Relaxed structures from a DFT study of O on S's site in free-standing monolayer MoS2 (2H) under 2% biaxial tension

They can include metastable forms and reference structures, such as a clean host or a free molecule. Learned potentials proposed many of the starting structures, and made any amorphous part.

A slab (Mo36OS71), relaxed in rev-vdW-DF2:
108
Lattice="19.4005 0 0 -9.7003 16.8013 0 0 0 19" pbc="T T F"
S 0 1.867 7.852
S 3.225 1.881 8.005
S 6.461 1.872 8.039
S 9.7 1.871 8.047
S 12.939 1.872 8.039
S 16.176 1.881 8.004
S -1.624 4.652 8.004
S 1.624 4.652 8.005
S 4.853 4.669 8.035
S 8.084 4.668 8.05
S 11.317 4.668 8.05
S 14.548 4.669 8.035
S -3.235 7.46 8.039
S 0 7.466 8.024
S 3.235 7.46 8.039
S 6.468 7.467 8.05
S 12.932 7.467 8.05
S -4.853 10.266 8.047
S -1.619 10.265 8.042
S 1.618 10.265 8.042
S 4.853 10.266 8.047
S 8.084 10.267 8.05
S 11.316 10.267 8.05
S -6.474 13.07 8.039
S -3.236 13.067 8.042
S 0 13.068 8.043
S 3.236 13.067 8.042
S 6.474 13.07 8.039
S 9.7 13.064 8.035
S -8.1 15.869 8.005
S -4.851 15.868 8.025
S -1.618 15.87 8.042
S 1.618 15.87 8.042
S 4.851 15.868 8.024
S 8.1 15.869 8.004
S 9.7 7.467 8.054
Mo 0 0.086 9.506
Mo -1.542 2.757 9.506
Mo 1.542 2.757 9.506
Mo 3.215 0.011 9.551
Mo 6.457 0.004 9.582
Mo 9.7 0.002 9.59
Mo 12.944 0.004 9.582
Mo 16.186 0.011 9.551
Mo 4.83 2.803 9.577
Mo 8.077 2.8 9.594
Mo 11.323 2.8 9.593
Mo 14.572 2.802 9.576
Mo 0 5.579 9.551
Mo 3.225 5.581 9.576
Mo 6.462 5.598 9.594
Mo 9.7 5.599 9.6
Mo 12.938 5.598 9.594
Mo 16.176 5.581 9.576
Mo -4.847 8.395 9.593
Mo -1.615 8.39 9.582
Mo 1.615 8.39 9.582
Mo 4.847 8.395 9.594
Mo 8.083 8.401 9.6
Mo 11.318 8.401 9.6
Mo -6.47 11.206 9.594
Mo -3.235 11.2 9.59
Mo 0 11.198 9.588
Mo 3.235 11.2 9.59
Mo 6.47 11.206 9.593
Mo 9.7 11.206 9.594
Mo -4.858 14.008 9.582
Mo -1.619 14.003 9.588
Mo 1.619 14.003 9.588
Mo 4.858 14.008 9.582
Mo 8.096 14.018 9.576
Mo 11.305 14.018 9.576
O 0 1.867 10.578
S 3.16 1.871 11.095
S 6.444 1.868 11.131
S 9.701 1.866 11.139
S 12.957 1.868 11.131
S 16.241 1.871 11.095
S -1.584 4.601 11.094
S 1.583 4.601 11.095
S 4.833 4.657 11.132
S 8.078 4.664 11.144
S 11.322 4.664 11.144
S 14.567 4.657 11.132
S -3.222 7.446 11.131
S 0 7.437 11.118
S 3.222 7.447 11.131
S 6.461 7.464 11.144
S 9.7 7.467 11.148
S 12.939 7.464 11.144
S -4.85 10.268 11.139
S -1.616 10.258 11.133
S 1.616 10.258 11.133
S 4.85 10.268 11.139
S 8.083 10.274 11.144
S 11.317 10.274 11.144
S -6.479 13.088 11.131
S -3.241 13.073 11.133
S 0 13.068 11.134
S 3.241 13.073 11.133
S 6.479 13.088 11.131
S 9.7 13.087 11.132
S -8.124 15.93 11.094
S -4.877 15.883 11.118
S -1.625 15.872 11.133
S 1.625 15.872 11.133
S 4.877 15.883 11.118
S 8.124 15.93 11.095
